Relaxed point defects in Sn3O4 (P21/c)

Each is one defect in a periodic cell, named by the atoms that it adds and removes. Nearby atoms may have rearranged, and its site needn't be the most stable one. Unless it was free, the lattice is the bulk crystal's, which may come from another functional.

Sn in place of one O atom (O31Sn25, charge -3, atomic moments summing to 0.5 μB), loosely relaxed in r2SCAN+rVV10:
56
Lattice="0 9.6864 0 8.0588 4.8432 -5.1466 -8.1793 4.8432 -6.3541" pbc="T T T"
O -1.043 17.944 -10.288
O -0.854 13.132 -10.112
O 0.815 10.682 -10
O 0.643 15.611 -10.021
O -2.027 15.944 -8.832
O -1.945 11.231 -8.674
Sn -0.205 16.95 -8.695
O 1.68 8.097 -8.596
O 1.74 13.491 -8.634
Sn 0.076 12.114 -8.506
Sn -2.849 9.748 -7.576
Sn -5.45 7.281 -7.465
Sn -2.831 14.514 -7.522
O -1.138 8.563 -7.402
Sn -5.609 12.008 -7.422
O -0.962 13.567 -7.29
Sn 3.146 12.995 -7.189
O 0.577 6.331 -7.037
Sn 5.334 9.486 -7.034
Sn 2.07 10.533 -6.987
Sn 2.538 7.089 -6.891
Sn 5.315 14.882 -6.71
O -6.327 8.815 -6.355
Sn -8.131 14.511 -6.364
O -6.383 13.468 -6.22
O -1.94 10.575 -5.851
O -1.989 5.758 -5.806
Sn -0.095 4.891 -5.745
Sn -0.13 9.473 -5.724
O 1.927 13.986 -5.727
O 1.845 8.156 -5.288
O 6.102 10.449 -5.291
O 6.428 5.985 -5.156
Sn 8.006 9.623 -5.151
Sn -5.465 9.976 -4.781
Sn -2.67 12.158 -4.737
Sn -5.403 4.821 -4.581
Sn -2.934 7.21 -4.637
O -0.736 13.009 -4.545
O -1.053 8.186 -4.438
Sn 5.302 12.022 -4.181
O 0.596 5.797 -4.035
Sn 5.465 7.375 -3.963
O 0.7 10.476 -4.016
Sn 2.547 5.028 -3.853
Sn 2.606 9.566 -3.923
O -1.887 11.216 -3.009
O 1.861 3.317 -2.86
O -2.039 6.308 -2.93
Sn 0.03 12.037 -2.902
Sn -0.189 7.286 -2.813
O 1.672 8.184 -2.637
O -0.796 3.77 -1.627
O -0.987 8.769 -1.569
O 0.901 1.4 -1.296
O 0.658 6.258 -1.26

O in place of one Sn atom (O33Sn23, charge -2), loosely relaxed in r2SCAN+rVV10:
56
Lattice="0 9.6864 0 8.0588 4.8432 -5.1466 -8.1793 4.8432 -6.3541" pbc="T T T"
O -0.767 13.089 -10.277
O -0.897 17.922 -10.286
O 0.721 15.527 -9.882
O 0.694 10.603 -9.801
O -1.964 16.065 -8.779
O -1.832 11.294 -8.717
O 1.9 12.961 -8.701
Sn -0.094 16.972 -8.66
Sn 0.111 12.162 -8.593
O 1.777 8.158 -8.485
Sn -2.762 9.767 -7.688
Sn -2.664 14.494 -7.616
Sn -5.52 12.229 -7.48
Sn -5.525 7.273 -7.404
O -0.953 8.707 -7.416
O -0.794 13.535 -7.365
O 0.645 6.317 -7.031
Sn 5.396 9.678 -6.984
Sn 5.327 14.542 -6.961
O 0.819 10.981 -6.897
Sn 2.525 7.176 -6.748
O 2.251 10.949 -6.482
O -6.212 8.928 -6.366
Sn -8.119 9.735 -6.384
Sn -8.155 4.868 -6.344
O -6.265 13.715 -6.218
O -1.978 10.592 -5.904
O -1.909 5.668 -5.848
Sn -0.188 9.582 -5.727
Sn 0.026 14.51 -5.734
O 1.948 13.958 -5.646
O 1.566 8.518 -5.517
O 6.209 10.563 -5.254
O 6.197 5.753 -5.226
Sn -2.811 7.171 -4.702
Sn -2.713 12.146 -4.738
O -1.023 8.247 -4.456
Sn -5.456 9.706 -4.5
O -0.813 13.043 -4.528
Sn -5.482 4.894 -4.405
Sn 2.586 9.97 -4.395
Sn 5.401 12.125 -4.167
Sn 5.526 7.35 -4.089
O 0.618 10.579 -4.103
O 0.638 5.83 -4.014
Sn 2.572 4.943 -3.859
O -1.951 11.273 -2.968
O -1.967 6.437 -2.922
Sn -0.023 7.376 -2.876
Sn -0.038 12.096 -2.882
O 1.863 3.239 -2.828
O 1.83 8.292 -2.78
O -0.771 3.916 -1.658
O -0.828 8.791 -1.62
O 0.754 1.531 -1.191
O 0.767 6.417 -1.216

O in place of one Sn atom (O33Sn23, charge -4), loosely relaxed in r2SCAN+rVV10:
56
Lattice="0 9.6864 0 8.0588 4.8432 -5.1466 -8.1793 4.8432 -6.3541" pbc="T T T"
O -0.96 13.174 -10.253
O -0.934 17.918 -10.288
O 0.593 10.739 -9.868
O 0.672 15.558 -9.909
O -2.076 11.306 -8.781
O -1.99 16.041 -8.818
Sn -0.124 7.318 -8.639
Sn 2.327 10.372 -8.559
Sn -0.167 12.177 -8.616
O 1.691 12.936 -8.622
O 1.652 8.344 -8.392
Sn -2.869 9.786 -7.606
Sn -2.786 14.583 -7.565
Sn -5.517 7.258 -7.362
O -1.078 8.657 -7.356
Sn -5.564 12.187 -7.395
O -0.946 13.557 -7.344
Sn 5.384 9.561 -7.213
O 0.688 10.89 -7.224
O 0.705 6.283 -7.096
Sn 5.42 14.537 -7.005
Sn 2.599 7.467 -6.751
O 3.363 9.76 -6.367
Sn -8.068 4.839 -6.333
O -6.285 8.86 -6.276
O -6.274 13.674 -6.279
O -1.903 5.768 -5.855
O -1.977 10.701 -5.933
Sn -0.169 9.695 -5.79
Sn 0.024 14.53 -5.799
O 1.872 13.777 -5.622
O 1.41 8.454 -5.394
O 6.15 10.497 -5.379
O 6.26 5.76 -5.28
Sn -2.815 7.269 -4.713
Sn -2.734 12.239 -4.654
O -0.804 13.087 -4.544
O -1.066 8.401 -4.422
Sn -5.569 9.661 -4.411
O 0.775 10.713 -4.266
Sn 5.406 7.317 -4.234
Sn 2.683 9.74 -4.221
Sn 5.391 12.047 -4.244
O 0.643 5.835 -4.079
Sn 2.584 4.929 -3.945
O -1.827 11.2 -3.043
O -1.988 6.52 -2.941
Sn -0.032 7.374 -2.931
Sn 0.052 12.108 -2.942
O 1.929 3.305 -2.783
O 1.861 8.188 -2.808
O -0.672 3.822 -1.637
O -0.775 8.768 -1.619
O 0.833 1.451 -1.294
O 0.737 6.361 -1.271
Sn 0.008 4.881 -0.05

O in place of one Sn atom (O33Sn23, charge -1, atomic moments summing to 0.8 μB), loosely relaxed in r2SCAN+rVV10:
56
Lattice="0 9.6864 0 8.0588 4.8432 -5.1466 -8.1793 4.8432 -6.3541" pbc="T T T"
O -0.872 13.103 -10.327
O -0.927 17.947 -10.252
O 0.694 15.542 -9.893
O 0.689 10.617 -9.83
O -1.855 11.293 -8.748
Sn 0.05 12.221 -8.713
O 1.846 12.997 -8.732
O -1.955 16.091 -8.741
Sn -0.073 7.299 -8.648
O 1.809 8.18 -8.496
Sn -2.682 9.747 -7.658
Sn -2.656 14.502 -7.606
Sn -5.54 7.29 -7.375
O -0.833 8.767 -7.395
Sn -5.539 12.133 -7.394
O -0.789 13.539 -7.387
O 0.69 6.343 -7.012
Sn 5.354 9.68 -6.969
Sn 5.325 14.523 -7.007
O 0.823 11.071 -6.942
Sn 2.574 7.214 -6.763
O 2.156 11.196 -6.682
O -6.26 8.93 -6.353
O -6.308 13.672 -6.232
O -1.879 5.668 -5.854
O -1.889 10.612 -5.897
Sn 0.052 14.504 -5.754
Sn -0.119 9.585 -5.657
O 1.94 13.852 -5.632
O 1.72 8.669 -5.55
O 6.165 5.739 -5.26
O 6.177 10.588 -5.259
Sn 8.047 4.86 -5.143
Sn -2.681 12.151 -4.753
Sn -2.792 7.175 -4.743
Sn -5.481 4.883 -4.496
O -0.969 8.215 -4.456
Sn -5.474 9.73 -4.516
O -0.786 13.036 -4.543
Sn 5.435 7.292 -4.112
O 0.689 10.583 -4.065
Sn 5.383 12.131 -4.125
O 0.681 5.837 -4.046
Sn 2.595 4.9 -3.877
Sn 2.595 9.717 -3.945
O -1.932 11.259 -2.991
Sn -0.038 2.427 -2.874
O -1.992 6.405 -2.949
Sn -0.077 7.291 -2.851
O 1.849 3.267 -2.783
O 1.812 8.204 -2.736
O -0.817 3.927 -1.669
O -0.834 8.756 -1.626
O 0.747 1.513 -1.197
O 0.747 6.382 -1.215
Sn 0.014 4.89 -0.029

O in place of one Sn atom (O33Sn23, charge -3, atomic moments summing to 0.7 μB), loosely relaxed in r2SCAN+rVV10:
56
Lattice="0 9.6864 0 8.0588 4.8432 -5.1466 -8.1793 4.8432 -6.3541" pbc="T T T"
O -0.973 13.173 -10.251
O -0.944 17.932 -10.271
O 0.592 10.746 -9.889
O 0.667 15.56 -9.896
O -2.054 11.294 -8.766
O -1.994 16.045 -8.814
Sn 2.333 10.327 -8.667
Sn -0.13 7.317 -8.631
Sn -0.147 12.176 -8.613
O 1.712 12.927 -8.635
O 1.661 8.316 -8.412
Sn -2.865 9.784 -7.599
Sn -2.769 14.564 -7.579
Sn -5.55 7.263 -7.355
Sn -5.57 12.179 -7.357
O -1.077 8.649 -7.338
O 0.732 10.862 -7.251
O -0.93 13.547 -7.337
O 0.701 6.29 -7.08
Sn 5.452 9.684 -7.149
Sn 5.39 14.526 -7.001
Sn 2.599 7.386 -6.785
O 3.543 9.638 -6.499
Sn -8.095 4.84 -6.34
O -6.309 8.864 -6.274
O -6.292 13.689 -6.282
O -1.902 5.759 -5.868
O -1.958 10.708 -5.926
Sn -0.136 9.7 -5.807
Sn 0.02 14.53 -5.788
O 1.861 13.77 -5.605
O 1.505 8.515 -5.448
O 6.161 10.565 -5.364
O 6.228 5.74 -5.274
Sn -2.788 7.299 -4.783
Sn -2.734 12.214 -4.674
O -0.832 13.109 -4.516
O -1.017 8.384 -4.449
Sn -5.565 9.665 -4.412
Sn 5.395 7.29 -4.202
O 0.76 10.697 -4.239
Sn 5.377 12.1 -4.202
O 0.649 5.858 -4.083
Sn 2.661 9.702 -4.139
Sn 2.576 4.921 -3.927
O -1.992 6.521 -2.98
O -1.868 11.222 -3.021
Sn -0.025 7.38 -2.927
Sn 0.018 12.105 -2.939
O 1.867 3.329 -2.756
O 1.864 8.2 -2.789
O -0.782 3.842 -1.63
O -0.792 8.761 -1.628
O 0.78 1.482 -1.278
O 0.729 6.35 -1.276
Sn -0.002 4.89 -0.022

O in place of one Sn atom (O33Sn23, charge +1, atomic moments summing to 0.8 μB), loosely relaxed in r2SCAN+rVV10:
56
Lattice="0 9.6864 0 8.0588 4.8432 -5.1466 -8.1793 4.8432 -6.3541" pbc="T T T"
Sn -0.103 9.682 -11.481
O -0.789 13.081 -10.342
O -0.883 17.932 -10.237
O 0.754 15.541 -9.905
O 0.775 10.611 -9.801
O -1.791 11.29 -8.759
O -1.952 16.112 -8.753
Sn 0.085 12.227 -8.68
O 1.897 13.02 -8.665
Sn -0.052 7.273 -8.623
O 1.848 8.1 -8.475
Sn -2.632 9.714 -7.744
Sn -2.762 14.526 -7.708
Sn -5.513 12.108 -7.455
O -0.883 13.613 -7.463
Sn -5.554 7.228 -7.375
O -0.75 8.831 -7.426
O 0.669 6.3 -6.953
Sn 5.353 9.703 -6.964
Sn 5.349 14.44 -6.939
Sn 2.542 7.246 -6.657
O 0.693 11.431 -6.727
O -6.21 8.919 -6.366
O -6.284 13.633 -6.261
O 1.882 11.998 -6.179
O -2.057 5.699 -5.901
O -1.967 10.548 -5.893
Sn -0.197 14.507 -5.768
Sn -0.111 9.667 -5.673
O 1.628 13.386 -5.687
O 1.783 8.891 -5.647
O 6.227 10.601 -5.271
O 6.186 5.692 -5.235
Sn -2.797 7.235 -4.717
Sn -2.795 11.987 -4.688
O -0.892 8.147 -4.555
Sn -5.475 9.688 -4.559
Sn -5.452 4.776 -4.507
O -0.988 13.041 -4.509
O 0.737 5.706 -4.18
Sn 5.428 12.144 -4.155
Sn 5.507 7.304 -4.125
O 0.615 10.571 -3.997
Sn 2.605 4.713 -3.946
Sn 2.564 9.776 -3.896
O -1.933 6.366 -3.014
Sn -0.042 7.245 -2.913
O -1.992 11.2 -2.943
Sn -0.112 2.412 -2.846
O 1.806 3.224 -2.784
O 1.842 8.124 -2.839
O -0.843 3.905 -1.655
O -0.796 8.703 -1.634
O 0.804 6.293 -1.318
O 0.727 1.504 -1.179
Sn 0.045 4.882 -0.05

One O vacancy (O63Sn48, charge +2), relaxed in r2SCAN+rVV10:
111
Lattice="-8.119 -9.6864 -0.6038 8.119 -9.6864 0.6038 -7.9985 0 10.8969" pbc="T T T"
O -6.266 -10.546 -0.449
O -1.891 -8.828 -0.14
O -1.897 -3.977 -0.112
Sn -0.019 -19.364 0.02
Sn -0.019 -4.865 0.003
O 1.845 -15.46 0.166
O 6.214 -8.813 0.48
Sn -2.739 -16.955 0.955
Sn -2.661 -12.116 1.023
Sn -2.66 -7.284 0.991
Sn -2.658 -2.406 0.989
O -0.861 -15.941 1.14
O -7.326 -8.734 1.131
O -0.781 -11.177 1.236
O -0.806 -6.318 1.241
Sn -5.408 -9.7 1.274
O -0.798 -1.448 1.257
O 0.782 -8.749 1.633
O 0.782 -3.906 1.648
O 0.783 -13.619 1.657
Sn 2.655 -14.533 1.858
Sn 2.657 -9.682 1.868
Sn 2.656 -4.86 1.871
Sn -8.072 -12.111 2.255
O -6.168 -11.287 2.369
O -6.217 -6.454 2.485
O -1.84 -17.764 2.709
Sn 0.004 -16.819 2.698
O -1.845 -13.021 2.759
O -1.882 -8.155 2.759
O -1.872 -3.265 2.777
Sn 0.029 -12.125 2.876
Sn 0.007 -7.29 2.871
O 1.917 -11.262 2.99
O 1.883 -6.41 3.004
Sn -10.667 -9.644 3.242
O -8.738 -10.527 3.453
Sn -2.6 -14.574 3.895
O -7.336 -13.04 3.941
Sn -2.606 -9.741 3.885
Sn -2.601 -4.833 3.864
O -0.685 -15.58 4.149
Sn -5.427 -12.147 4.141
O -0.742 -10.676 4.119
Sn -5.008 -6.955 4.149
O -0.782 -5.809 4.101
O 0.861 -13.099 4.505
O 0.809 -8.238 4.521
Sn 2.714 -12.12 4.744
Sn 2.679 -7.294 4.75
O -9.785 -8.708 4.938
O -6.207 -10.502 5.185
Sn -8.019 -4.835 5.167
O -6.199 -15.406 5.261
Sn -8.146 -9.871 5.29
O -6.093 -5.675 5.305
O -1.786 -13.682 5.617
O -1.827 -8.838 5.63
O -1.882 -4.006 5.633
Sn 0.06 -9.705 5.762
Sn 0.035 -4.859 5.752
O 1.944 -10.579 5.878
Sn -10.67 -7.231 6.132
Sn -10.854 -12.223 6.226
O -8.961 -11.248 6.435
O -8.801 -6.29 6.388
Sn -2.575 -12.121 6.747
O -7.262 -8.695 6.695
Sn -2.575 -7.273 6.747
O -7.283 -13.581 6.788
O -7.244 -3.884 6.815
Sn -5.401 -14.528 7.012
O -0.713 -11.164 6.994
Sn -5.391 -9.665 6.977
O -0.72 -6.328 6.976
Sn -5.394 -4.81 7.128
O 0.862 -8.745 7.406
Sn 2.739 -9.689 7.628
O -9.96 -13.061 7.922
O -9.897 -8.178 7.852
Sn -8.039 -7.273 8.028
Sn -8.038 -2.418 8.044
Sn -8.077 -12.173 8.06
O -6.203 -11.218 8.09
O -6.15 -16.09 8.151
O -6.149 -6.427 8.156
O -6.151 -1.552 8.17
O -1.797 -12.988 8.507
O -1.809 -8.136 8.504
Sn 0.088 -7.278 8.63
Sn -10.695 -9.711 9.014
Sn -10.689 -4.856 9.028
Sn -10.711 -14.598 9.077
O -8.8 -15.475 9.228
O -8.833 -10.684 9.255
O -8.825 -5.822 9.261
Sn -2.563 -9.71 9.619
O -7.238 -8.271 9.635
O -7.242 -17.9 9.699
O -7.18 -13.069 9.661
O -7.236 -3.392 9.679
Sn -5.321 -12.065 9.826
Sn -5.348 -16.98 9.887
O -0.695 -10.646 9.881
Sn -5.375 -7.316 9.917
Sn -5.374 -2.43 9.927
O -9.875 -13.628 10.752
Sn -7.998 -14.501 10.853
Sn -8.016 -9.719 10.89
O -6.121 -10.571 11.01
O -6.144 -5.749 11.027
